Relaxed structures from a DFT study of a free-standing (101) film of 6 cation layers cut from tetragonal (P42/nmc) Hf0.5Zr0.5O2; indexed on a 3.6 × 3.6 × 5.2 Å cell, Hf and Zr in alternate planes, bare, doped with 1 La for Hf and 1 interstitial H per 45 Å² cell

They can include metastable forms, forms that only their symmetry keeps from distorting, and reference structures, such as a clean host or a free molecule. Many lattices were held, and may come from another functional. Learned potentials proposed many of the starting structures, and made any amorphous part.

A film (1 H, 11 Hf, 1 La, 48 O and 12 Zr atoms), relaxed in r2SCAN+rVV10:
73
Lattice="7.1594 0 0 3.5797 6.2971 0 0 0 31.7" pbc="T T F"
O 3.574 0.243 7.011
O 7.157 0.242 7.019
O 5.361 3.736 7.208
O 8.947 3.737 7.209
Hf 3.574 4.655 7.843
Hf 7.154 4.657 7.844
Zr 1.782 1.416 7.926
Zr 5.361 1.419 7.926
O 3.574 2.321 8.516
O 7.153 2.332 8.5
O 5.371 5.836 8.752
O 8.938 5.837 8.751
O 3.574 4.448 9.905
O 7.155 4.446 9.913
O 1.777 1.677 10.156
O 5.371 1.677 10.157
Hf 7.154 2.565 10.744
Hf 3.574 2.56 10.753
Zr 5.365 5.676 10.809
Zr 8.945 5.676 10.808
O 3.575 0.277 11.376
O 7.154 0.258 11.409
O 5.354 3.777 11.64
O 8.954 3.777 11.64
O 3.574 2.364 12.845
O 7.155 2.372 12.821
O 5.375 5.928 13.131
O 8.933 5.927 13.131
Hf 3.575 0.498 13.709
Hf 7.154 0.503 13.702
Zr 5.368 3.626 13.728
Zr 8.94 3.625 13.728
O 3.574 4.518 14.293
O 7.154 4.483 14.34
O 1.757 1.741 14.59
O 5.392 1.74 14.589
O 3.575 0.322 15.757
O 7.154 0.317 15.802
O 5.342 3.887 16.06
O 8.966 3.887 16.06
Hf 3.574 4.744 16.617
Zr 1.773 1.565 16.67
Zr 5.376 1.566 16.669
Hf 7.154 4.741 16.671
O 7.154 2.503 17.199
O 3.574 2.43 17.29
O 5.434 5.983 17.542
O 8.874 5.984 17.542
O 3.574 4.626 18.656
O 7.155 4.565 18.779
O 1.727 1.793 18.981
O 5.423 1.793 18.982
Hf 3.575 2.714 19.477
Hf 7.154 2.692 19.615
Zr 5.363 5.81 19.634
Zr 8.947 5.81 19.634
O 3.575 0.498 20.201
O 7.155 0.333 20.345
O 5.256 3.883 20.383
O 9.053 3.883 20.384
O 3.575 2.592 21.567
O 7.155 2.71 21.651
O 5.641 5.744 22.057
O 8.67 5.745 22.056
Hf 3.575 0.797 22.436
Zr 5.307 3.668 22.486
Zr 9.002 3.668 22.485
La 7.155 0.547 22.876
O 3.575 4.465 23.335
O 2.001 1.792 23.424
O 5.149 1.792 23.424
O 7.156 4.14 23.778
H 7.156 3.833 24.689

A film (1 H, 11 Hf, 1 La, 48 O and 12 Zr atoms), relaxed in r2SCAN+rVV10:
73
Lattice="7.1594 0 0 3.5797 6.2971 0 0 0 31.5" pbc="T T F"
O 3.607 0.227 6.984
O 7.18 0.227 6.985
O 5.407 3.723 7.172
O 8.987 3.72 7.174
Hf 3.618 4.639 7.811
Hf 7.195 4.64 7.81
Zr 1.839 1.405 7.896
Zr 5.419 1.397 7.892
O 3.621 2.311 8.476
O 7.199 2.312 8.474
O 5.4 5.822 8.719
O 8.979 5.819 8.721
O 3.614 4.431 9.876
O 7.191 4.431 9.876
O 1.828 1.664 10.123
O 5.41 1.661 10.124
Hf 3.621 2.546 10.719
Hf 7.198 2.548 10.713
Zr 5.407 5.661 10.775
Zr 8.986 5.664 10.776
O 3.615 0.254 11.354
O 7.197 0.251 11.363
O 5.402 3.764 11.608
O 8.985 3.763 11.605
O 3.617 2.351 12.802
O 7.194 2.354 12.795
O 5.407 5.911 13.102
O 8.984 5.915 13.097
Hf 3.615 0.483 13.68
Hf 7.196 0.49 13.669
Zr 5.408 3.616 13.696
Zr 8.983 3.615 13.685
O 3.611 4.485 14.282
O 7.2 4.479 14.285
O 1.82 1.734 14.551
O 5.412 1.729 14.555
O 3.608 0.3 15.737
O 7.206 0.303 15.744
O 5.399 3.888 16.028
O 8.99 3.866 16.034
Zr 1.815 1.579 16.625
Zr 5.405 1.561 16.629
Hf 3.609 4.733 16.593
Hf 7.203 4.723 16.639
O 3.62 2.441 17.228
O 7.181 2.456 17.191
O 5.429 5.974 17.499
O 8.968 5.992 17.496
O 7.281 4.537 18.705
O 3.563 4.583 18.663
O 1.8 1.849 18.94
O 5.41 1.801 18.969
Hf 3.613 2.699 19.495
Zr 5.361 5.85 19.542
Hf 7.168 2.661 19.602
Zr 8.987 5.795 19.598
O 3.57 0.438 20.157
O 7.197 0.407 20.173
O 5.407 3.959 20.328
O 9.048 3.873 20.5
O 3.858 2.513 21.531
O 7.077 2.595 21.672
O 5.517 5.885 21.93
O 8.848 5.979 21.943
Hf 3.573 0.726 22.341
Zr 5.434 3.837 22.414
Zr 8.915 3.766 22.566
La 7.213 0.58 22.914
O 3.611 4.483 23.291
O 2.07 1.861 23.365
O 7.186 4.458 23.421
O 5.073 1.814 23.715
H 4.634 2.118 24.516

A film (1 H, 11 Hf, 1 La, 48 O and 12 Zr atoms), relaxed in r2SCAN+rVV10:
73
Lattice="7.1594 0 0 3.5797 6.2971 0 0 0 31" pbc="T T F"
O 3.595 0.232 6.995
O 7.175 0.233 7.012
O 5.393 3.725 7.195
O 8.984 3.728 7.191
Hf 3.607 4.642 7.828
Hf 7.188 4.648 7.833
Zr 1.829 1.405 7.911
Zr 5.412 1.409 7.916
O 3.61 2.305 8.508
O 7.195 2.329 8.482
O 5.403 5.827 8.738
O 8.958 5.826 8.74
O 3.606 4.438 9.887
O 7.181 4.435 9.906
O 1.809 1.664 10.146
O 5.414 1.671 10.142
Hf 3.609 2.549 10.735
Hf 7.193 2.556 10.738
Zr 5.403 5.671 10.794
Zr 8.976 5.667 10.797
O 7.187 0.236 11.404
O 3.614 0.279 11.353
O 5.378 3.767 11.628
O 8.987 3.772 11.628
O 3.588 2.36 12.83
O 7.19 2.36 12.806
O 5.43 5.915 13.117
O 8.954 5.908 13.132
Hf 3.612 0.507 13.708
Hf 7.193 0.481 13.687
Zr 5.401 3.629 13.702
Zr 8.999 3.62 13.721
O 3.629 4.52 14.261
O 7.192 4.432 14.381
O 1.786 1.729 14.582
O 5.392 1.751 14.56
O 3.577 0.31 15.745
O 7.118 0.295 15.751
O 5.341 3.859 16.106
O 9.076 3.87 16.062
Zr 5.462 1.61 16.626
Hf 7.219 4.687 16.62
Zr 1.86 1.584 16.65
Hf 3.632 4.794 16.704
O 7.236 2.513 17.058
O 3.656 2.327 17.436
O 5.304 6.026 17.499
O 8.909 5.979 17.458
O 7.197 4.555 18.73
O 3.422 4.532 18.832
O 5.641 1.75 19.025
O 1.772 1.99 19.213
Zr 8.865 5.795 19.486
Zr 3.796 2.593 19.654
La 5.309 5.888 19.844
Hf 7.245 2.84 19.951
O 3.803 0.619 20.505
O 6.714 0.003 20.844
O 5.43 3.665 20.767
O 8.364 4.329 20.903
O 3.242 2.81 21.725
O 7.63 2.149 21.861
H 8.272 5.402 21.872
O 5.386 6.033 22.369
Hf 6.857 0.431 22.744
Hf 3.401 1.055 22.706
O 8.454 5.824 22.783
Zr 5.172 3.876 22.855
Zr 8.729 3.591 23.021
O 5.288 1.826 23.278
O 3.45 4.773 23.562
O 6.898 3.989 23.765
O 2.224 1.974 24.005

A film (1 H, 11 Hf, 1 La, 48 O and 12 Zr atoms), relaxed in r2SCAN+rVV10:
73
Lattice="7.1594 0 0 3.5797 6.2971 0 0 0 30.9" pbc="T T F"
O 3.563 0.263 7.032
O 7.152 0.261 7.02
O 5.343 3.752 7.221
O 8.916 3.759 7.216
Zr 1.745 1.429 7.934
Zr 5.321 1.444 7.94
Hf 3.551 4.677 7.856
Hf 7.133 4.673 7.852
O 7.126 2.34 8.524
O 3.541 2.354 8.512
O 5.342 5.854 8.763
O 8.937 5.857 8.76
O 3.561 4.465 9.926
O 7.134 4.467 9.912
O 1.761 1.692 10.168
O 5.328 1.702 10.162
Hf 3.541 2.582 10.763
Hf 7.126 2.582 10.751
Zr 5.333 5.696 10.821
Zr 8.918 5.695 10.816
O 3.55 0.276 11.407
O 7.121 0.3 11.392
O 8.92 3.8 11.646
O 5.356 3.792 11.654
O 3.546 2.385 12.838
O 7.159 2.394 12.844
O 5.32 5.948 13.133
O 8.928 5.936 13.149
Hf 3.544 0.51 13.711
Hf 7.121 0.535 13.715
Zr 5.34 3.649 13.734
Zr 8.892 3.639 13.739
O 7.106 4.535 14.315
O 3.545 4.484 14.363
O 1.778 1.746 14.604
O 5.373 1.781 14.585
O 3.641 0.347 15.757
O 7.143 0.336 15.773
O 5.351 3.878 16.129
O 8.859 3.876 16.056
Hf 3.501 4.743 16.585
Zr 1.717 1.607 16.675
Zr 5.28 1.595 16.674
Hf 7.108 4.806 16.726
O 3.495 2.518 17.275
O 7.089 2.371 17.396
O 8.933 5.965 17.487
O 5.504 6.066 17.487
O 3.599 4.689 18.666
O 7.294 4.501 18.835
O 5.171 1.707 19.01
O 1.754 1.969 19.224
Zr 3.524 2.903 19.631
Zr 9.039 5.778 19.583
Hf 6.94 2.595 19.68
La 5.444 5.883 19.849
O 6.932 0.616 20.535
O 5.272 3.642 20.681
O 9.565 4.258 20.813
O 7.597 6.198 20.906
H 2.181 1.806 21.458
O 3.068 2.084 21.726
O 7.494 2.803 21.659
O 5.317 6.045 22.324
Hf 7.23 0.984 22.709
Hf 3.915 0.36 22.816
Zr 5.501 3.894 22.783
Zr 9.091 3.747 22.924
O 5.357 1.876 23.107
O 9.353 5.835 23.05
O 7.198 4.732 23.577
O 3.792 3.933 23.672
O 1.308 2.01 23.88

A film (1 H, 11 Hf, 1 La, 48 O and 12 Zr atoms), relaxed in r2SCAN+rVV10:
73
Lattice="7.1594 0 0 3.5797 6.2971 0 0 0 30.8" pbc="T T F"
O 3.614 0.252 6.994
O 7.191 0.252 6.983
O 5.414 3.747 7.176
O 8.986 3.742 7.179
Hf 3.621 4.666 7.817
Hf 7.199 4.662 7.811
Zr 1.838 1.428 7.9
Zr 5.415 1.42 7.896
O 3.625 2.344 8.471
O 7.199 2.33 8.486
O 5.397 5.843 8.722
O 8.994 5.843 8.722
O 3.613 4.454 9.887
O 7.202 4.457 9.872
O 1.84 1.689 10.123
O 5.406 1.68 10.128
Hf 3.626 2.571 10.72
Hf 7.2 2.571 10.712
Zr 5.41 5.683 10.778
Zr 8.993 5.684 10.78
O 3.618 0.264 11.369
O 7.206 0.289 11.35
O 5.416 3.787 11.605
O 8.974 3.78 11.613
O 3.63 2.375 12.794
O 7.174 2.382 12.807
O 5.399 5.92 13.107
O 9.006 5.934 13.093
Hf 3.622 0.502 13.669
Hf 7.205 0.52 13.67
Zr 5.432 3.625 13.7
Zr 8.986 3.636 13.694
O 3.622 4.471 14.322
O 7.219 4.523 14.28
O 1.815 1.762 14.538
O 5.388 1.734 14.566
O 3.537 0.335 15.722
O 7.195 0.326 15.721
O 5.463 3.862 16.021
O 8.974 3.854 16.077
Hf 3.654 4.739 16.548
Zr 1.892 1.576 16.626
Zr 5.447 1.593 16.64
Hf 7.219 4.788 16.668
O 3.668 2.503 17.244
O 7.247 2.347 17.348
O 5.385 5.953 17.443
O 8.86 6.033 17.426
O 3.575 4.661 18.629
O 7.041 4.495 18.773
O 2.023 1.673 18.991
O 5.398 1.938 19.161
Zr 5.29 5.749 19.538
Zr 7.39 2.572 19.635
Hf 3.645 2.888 19.589
La 8.878 5.865 19.798
O 7.391 0.575 20.498
O 9.084 3.626 20.635
O 4.779 4.212 20.761
O 6.727 6.124 20.879
H 4.982 1.765 21.399
O 4.086 2.039 21.638
O 6.852 2.773 21.627
O 9.009 6.009 22.28
Hf 7.096 0.945 22.666
Zr 8.821 3.86 22.731
Hf 3.255 0.325 22.776
Zr 5.232 3.715 22.87
O 4.971 5.8 23.018
O 1.81 1.84 23.06
O 7.126 4.695 23.537
O 3.374 3.892 23.615
O 5.831 1.965 23.817

A film (1 H, 11 Hf, 1 La, 48 O and 12 Zr atoms), relaxed in r2SCAN+rVV10:
73
Lattice="7.1594 0 0 3.5797 6.2971 0 0 0 31.5" pbc="T T F"
O 6.685 6.014 6.983
O 7.165 0.277 7.071
O 2.016 3.532 7.207
O 5.387 3.51 7.601
Zr 1.949 1.123 7.844
Hf 7.414 4.394 7.951
Hf 3.609 4.647 7.998
Zr 5.706 1.452 8.171
O 7.474 2.334 8.729
O 8.967 5.723 8.677
O 3.664 1.668 8.784
O 4.944 5.913 9.119
O 3.179 4.016 9.899
O 7.164 4.548 9.964
O 5.692 1.474 10.278
Zr 9.09 5.552 10.846
O 1.846 1.602 10.889
Hf 3.823 2.342 10.906
Hf 7.296 2.675 10.997
Zr 5.615 5.759 11.084
O 3.882 0.303 11.629
O 5.4 3.726 11.599
O 3.645 5.939 11.784
O 8.51 3.986 12.065
O 6.755 2.025 12.882
O 3.574 2.54 12.941
O 5.673 5.804 13.278
Zr 5.5 3.583 13.783
O 8.987 5.928 13.799
Hf 0.231 0.346 13.888
Hf 3.698 0.682 13.99
Zr 9.158 3.796 14.068
O 1.791 1.747 14.603
O 3.86 4.593 14.593
O 7.197 4.005 14.758
O 4.92 2.04 15.039
O 3.288 0.086 15.909
O 7.043 0.469 15.902
O 9.233 3.892 16.28
Zr 1.924 1.608 16.729
O 5.369 3.962 16.869
Zr 5.554 1.779 17.008
Hf 7.351 4.63 16.975
Hf 3.668 5.015 17.023
O 7.391 2.569 17.301
O 8.898 6.06 17.735
O 3.577 2.144 17.801
O 1.404 0.078 17.887
O 7.232 4.545 19.082
O 3.411 4.588 19.113
O 5.707 1.97 19.189
Zr 8.961 5.941 19.848
O 1.76 2.133 19.926
Zr 3.783 2.634 19.867
La 5.392 5.923 20.11
Hf 7.137 2.828 20.45
O 3.874 0.707 20.55
O 6.876 0.583 21.03
O 5.201 3.635 21.158
O 8.457 4.476 21.266
H 2.217 2.149 21.725
O 2.855 2.501 22.37
O 5.491 6.155 22.444
O 7.179 2.678 22.603
O 5.233 0.047 23.243
Hf 7.278 0.595 23.164
Zr 8.728 4.282 23.216
Zr 5.345 3.86 23.289
Hf 3.302 0.838 23.704
O 3.554 4.831 23.654
O 6.942 4.874 24.159
O 4.624 2.337 24.258
O 1.507 1.247 24.517

A film (1 H, 11 Hf, 1 La, 48 O and 12 Zr atoms), relaxed in r2SCAN+rVV10:
73
Lattice="7.1594 0 0 3.5797 6.2971 0 0 0 31" pbc="T T F"
O 3.582 0.221 7.029
O 7.125 0.214 7.013
O 5.377 3.729 7.206
O 8.945 3.69 7.222
Hf 3.584 4.631 7.849
Zr 1.81 1.431 7.937
Zr 5.382 1.36 7.919
Hf 7.156 4.629 7.856
O 3.601 2.314 8.505
O 7.151 2.287 8.528
O 5.359 5.819 8.747
O 8.947 5.809 8.765
O 3.554 4.423 9.912
O 7.188 4.42 9.913
O 1.81 1.675 10.149
O 5.356 1.623 10.185
Hf 7.15 2.522 10.759
Hf 3.593 2.551 10.762
Zr 5.364 5.671 10.784
Zr 8.95 5.67 10.835
O 7.188 0.257 11.36
O 3.544 0.212 11.454
O 5.371 3.775 11.59
O 8.968 3.745 11.68
O 3.7 2.324 12.836
O 7.059 2.303 12.833
O 8.988 6.041 13.123
O 5.312 5.874 13.202
Hf 3.555 0.437 13.731
Zr 5.359 3.617 13.658
Zr 8.957 3.618 13.732
Hf 7.159 0.497 13.791
O 7.202 4.548 14.038
O 3.528 4.469 14.351
O 1.812 1.715 14.517
O 5.409 1.837 14.772
H 5.564 5.279 15.485
O 3.654 0.198 15.919
O 7.098 0.278 15.94
O 5.483 4.409 15.904
O 8.846 3.972 16.229
Zr 5.336 1.424 16.741
La 1.787 1.626 16.864
Zr 3.488 4.723 16.952
O 3.868 2.715 17.223
Hf 7.221 4.769 17.181
O 6.805 2.684 17.573
O 8.923 5.969 17.841
O 5.438 5.775 17.975
O 3.428 4.549 19.066
O 7.387 4.536 19.248
O 5.164 1.676 19.434
O 1.752 1.987 19.354
Hf 6.947 2.598 19.833
Zr 5.231 5.754 19.992
Hf 3.506 2.726 20.133
Zr 8.894 5.826 20.075
O 7.139 0.502 20.508
O 3.387 0.342 20.704
O 5.317 3.872 20.741
O 9.319 4.065 21.125
O 7.207 2.668 21.876
O 3.806 2.404 22.149
O 5.144 5.898 22.312
O 8.926 6.28 22.309
Hf 3.338 0.47 22.791
Hf 7.106 0.923 22.84
Zr 5.319 3.711 22.987
Zr 8.992 3.776 23.075
O 7.176 4.793 23.567
O 1.801 1.751 23.672
O 3.548 4.46 23.815
O 5.881 2.069 23.987

A film (1 H, 11 Hf, 1 La, 48 O and 12 Zr atoms), relaxed in r2SCAN+rVV10:
73
Lattice="7.1594 0 0 3.5797 6.2971 0 0 0 30.9" pbc="T T F"
O 7.188 0.334 6.998
O 3.607 0.32 7.061
O 5.424 3.828 7.194
O 8.971 3.789 7.218
Hf 7.194 4.716 7.85
Zr 1.832 1.507 7.942
Zr 5.424 1.462 7.922
Hf 3.623 4.74 7.852
O 3.642 2.445 8.478
O 7.18 2.386 8.558
O 9.029 5.898 8.745
O 5.357 5.898 8.756
O 3.584 4.519 9.945
O 7.227 4.54 9.9
O 1.865 1.762 10.123
O 5.373 1.695 10.163
Hf 3.631 2.636 10.69
Hf 7.183 2.612 10.781
Zr 5.406 5.721 10.811
Zr 8.989 5.74 10.826
O 7.228 0.388 11.313
O 3.587 0.318 11.465
O 5.467 3.821 11.592
O 8.914 3.804 11.663
O 3.673 2.493 12.779
O 7.092 2.37 12.909
O 5.334 5.9 13.128
O 9.054 6.046 13.06
Hf 3.618 0.609 13.63
Hf 7.211 0.511 13.744
Zr 5.355 3.644 13.741
Zr 9.06 3.59 13.715
O 7.252 4.614 13.986
O 1.915 1.71 14.449
O 3.562 4.49 14.394
O 5.22 1.769 14.659
H 7.258 5.088 14.863
O 3.67 0.062 15.78
O 7.076 0.304 15.838
O 5.557 4.156 15.86
O 8.835 3.926 16.091
Zr 5.341 1.373 16.697
La 1.789 1.551 16.816
Zr 3.667 4.629 16.763
Hf 7.173 4.657 17.121
O 3.825 2.6 17.184
O 6.855 2.545 17.554
O 8.849 5.937 17.765
O 5.399 5.688 17.852
O 3.432 4.481 18.931
O 7.338 4.459 19.172
O 1.753 1.882 19.286
O 5.162 1.63 19.366
Hf 6.95 2.518 19.779
Zr 5.218 5.687 19.917
Zr 8.878 5.766 19.949
Hf 3.494 2.683 20.025
O 7.121 0.418 20.419
O 3.388 0.264 20.607
O 5.303 3.812 20.677
O 9.283 4.002 21.004
O 7.198 2.58 21.814
O 3.764 2.355 22.054
O 5.14 5.85 22.208
O 8.913 6.216 22.224
Hf 3.334 0.412 22.694
Hf 7.085 0.835 22.782
Zr 5.308 3.649 22.901
Zr 8.983 3.702 22.966
O 7.159 4.719 23.464
O 1.79 1.686 23.599
O 3.532 4.431 23.7
O 5.84 1.998 23.902

A film (1 H, 11 Hf, 1 La, 48 O and 12 Zr atoms), relaxed in r2SCAN+rVV10:
73
Lattice="7.1594 0 0 3.5797 6.2971 0 0 0 30.8" pbc="T T F"
O 0.291 0.212 6.982
O 3.562 0.344 7.249
O 8.886 3.907 7.235
O 5.369 3.745 7.334
Hf 7.15 4.68 7.916
Zr 1.674 1.342 7.992
Hf 3.516 4.739 7.991
Zr 5.182 1.643 8.093
O 7.109 2.304 8.645
O 3.444 2.543 8.577
O 9.14 6.008 8.829
O 5.298 5.823 8.94
O 7.341 4.502 9.904
O 5.214 1.818 10.244
O 3.495 4.515 10.159
O 1.779 1.722 10.298
Hf 3.468 2.634 10.888
Hf 7.116 2.632 10.878
Zr 8.898 5.717 10.875
Zr 5.238 5.84 10.975
O 7.053 0.476 11.364
O 3.539 0.302 11.559
O 5.545 3.908 11.677
O 8.74 3.839 11.876
O 3.586 2.697 12.944
O 7.01 2.393 13.041
O 5.053 5.843 13.31
O 9.207 5.808 13.482
Zr 5.36 3.731 13.709
La 3.572 0.543 14.014
Zr 9.01 3.743 14.008
Hf 7.131 0.699 14.131
O 7.096 4.452 14.711
O 1.673 1.799 14.955
O 3.677 4.194 14.961
O 5.452 1.987 15.06
H 5.465 3.255 15.945
O 7.032 0.271 16.141
O 3.631 0.341 16.381
O 8.904 3.85 16.511
O 5.445 3.837 16.757
Zr 1.808 1.577 17.087
Hf 3.541 4.716 17.076
Hf 7.251 4.772 17.112
Zr 5.372 1.456 17.201
O 3.56 2.481 17.689
O 7.192 2.322 17.779
O 5.242 5.989 17.944
O 9.023 5.881 18.015
O 7.135 4.548 19.148
O 3.599 4.527 19.225
O 5.338 1.752 19.41
O 1.829 1.748 19.477
Hf 7.164 2.635 20.003
Hf 3.584 2.654 20.022
Zr 5.348 5.753 20.042
Zr 8.961 5.728 20.131
O 3.589 0.318 20.708
O 7.144 0.4 20.661
O 5.408 3.835 20.905
O 8.915 3.84 20.911
O 3.572 2.464 22.068
O 7.178 2.469 22.078
O 5.341 5.994 22.289
O 8.973 5.981 22.322
Hf 3.564 0.556 22.858
Hf 7.16 0.616 22.88
Zr 5.367 3.64 22.992
Zr 8.959 3.631 23.011
O 3.583 4.579 23.639
O 7.157 4.635 23.605
O 1.796 1.726 23.818
O 5.384 1.74 23.797

A film (1 H, 11 Hf, 1 La, 48 O and 12 Zr atoms), relaxed in r2SCAN+rVV10:
73
Lattice="7.1594 0 0 3.5797 6.2971 0 0 0 30.8" pbc="T T F"
O 3.932 0.288 7.005
O 7.237 0.358 7.216
O 9.114 3.739 7.281
O 5.407 3.762 7.286
Hf 3.694 4.702 7.913
Zr 5.395 1.415 7.99
Hf 7.251 4.736 7.962
Zr 1.766 1.589 8.05
O 7.244 2.547 8.574
O 3.622 2.275 8.732
O 5.623 5.939 8.737
O 8.981 5.806 8.867
O 3.78 4.541 9.918
O 7.168 4.523 10.074
O 5.572 1.664 10.232
O 1.718 1.627 10.287
Zr 5.476 5.756 10.84
Hf 3.656 2.566 10.86
Hf 7.215 2.674 10.874
Zr 9.034 5.749 10.892
O 3.7 0.43 11.301
O 9.089 3.795 11.603
O 0.076 0.09 11.734
O 5.355 3.774 11.675
O 3.697 2.357 13.01
O 7.098 2.369 13
O 5.664 5.912 13.174
O 8.951 6.072 13.491
Zr 5.429 3.644 13.712
Zr 0.234 0.392 13.895
La 8.986 3.684 13.995
Hf 3.668 0.628 14.145
O 3.914 4.691 14.728
O 1.801 1.48 14.94
O 6.902 4.374 14.944
O 5.073 2.118 15.098
H 5.153 3.393 16.008
O 6.898 0.432 16.088
O 3.751 0.269 16.169
O 9.026 3.847 16.481
O 5.253 3.812 16.905
Zr 1.742 1.596 17.045
Hf 7.217 4.709 17.04
Hf 3.497 4.956 17.056
Zr 5.317 1.514 17.155
O 7.184 2.472 17.672
O 3.473 2.234 17.813
O 5.261 6.047 17.856
O 8.928 5.906 17.986
O 3.574 4.552 19.113
O 7.05 4.592 19.137
O 5.364 1.791 19.389
O 1.698 1.745 19.521
Hf 3.529 2.661 19.956
Hf 7.109 2.706 19.995
Zr 5.315 5.792 20.029
Zr 8.891 5.768 20.101
O 3.552 0.406 20.64
O 7.079 0.334 20.691
O 5.313 3.872 20.887
O 8.891 3.884 20.862
O 3.5 2.508 22.035
O 7.128 2.482 22.041
O 5.335 6.038 22.249
O 8.872 6 22.313
Hf 7.106 0.583 22.838
Hf 3.519 0.657 22.845
Zr 5.321 3.673 22.966
Zr 8.884 3.659 22.973
O 7.094 4.605 23.607
O 3.535 4.662 23.577
O 1.751 1.761 23.795
O 5.301 1.771 23.762

A film (1 H, 11 Hf, 1 La, 48 O and 12 Zr atoms), relaxed in r2SCAN+rVV10:
73
Lattice="7.1594 0 0 3.5797 6.2971 0 0 0 31.3" pbc="T T F"
O 3.259 0.102 7.023
O 7.16 0.237 7.303
O 8.999 3.814 7.277
O 5.352 3.629 7.367
Zr 1.886 1.224 8.049
Hf 3.578 4.568 7.952
Hf 7.203 4.632 8.038
Zr 5.552 1.543 8.128
O 7.283 2.445 8.605
O 3.616 2.195 8.697
O 8.725 5.907 8.872
O 5.438 5.71 8.992
O 3.417 4.412 9.936
O 7.202 4.401 10.214
O 1.773 1.592 10.339
O 5.52 1.705 10.287
Hf 3.609 2.518 10.893
Zr 8.977 5.64 10.899
Hf 7.261 2.522 10.957
Zr 5.478 5.697 11.035
O 3.663 0.37 11.405
O 7.185 0.167 11.633
O 9.137 3.728 11.823
O 5.134 3.781 11.785
O 7.145 2.584 12.986
O 3.596 2.295 13.099
O 5.727 5.674 13.46
O 8.629 5.652 13.556
Zr 5.313 3.587 13.844
Zr 9.023 3.597 13.891
La 7.166 0.415 14.115
Hf 3.595 0.604 14.246
O 3.607 4.367 14.637
O 1.883 1.793 15.037
O 5.284 1.804 15.038
O 7.153 3.938 15.088
H 7.138 3.077 15.542
O 3.562 0.192 16.23
O 7.12 0.266 16.463
O 5.29 3.902 16.836
O 9.064 3.882 16.788
Zr 1.821 1.626 17.213
Zr 5.41 1.578 17.184
Hf 7.186 4.7 17.319
Hf 3.59 4.772 17.379
O 7.179 2.515 17.515
O 3.633 2.297 17.945
O 8.81 6.018 18.206
O 5.398 6.1 18.221
O 7.015 4.449 19.345
O 3.53 4.593 19.444
O 5.568 1.848 19.587
O 1.739 2.125 19.567
Hf 3.697 2.595 20.115
Zr 5.47 5.725 20.238
Zr 9.022 5.935 20.278
Hf 7.214 2.745 20.435
O 3.6 0.494 20.531
O 7.31 0.46 20.937
O 5.298 3.852 21.192
O 8.61 4.205 21.337
O 3.255 2.501 22.142
O 5.374 0.237 22.536
O 7.071 2.549 22.508
O 5.587 6.033 22.496
Hf 7.39 0.549 23.043
Hf 3.636 0.918 23.304
Zr 8.891 3.716 23.288
Zr 5.456 3.869 23.283
O 3.541 4.846 23.722
O 7.234 4.724 24.017
O 1.72 1.751 24.108
O 4.824 2.246 24.277
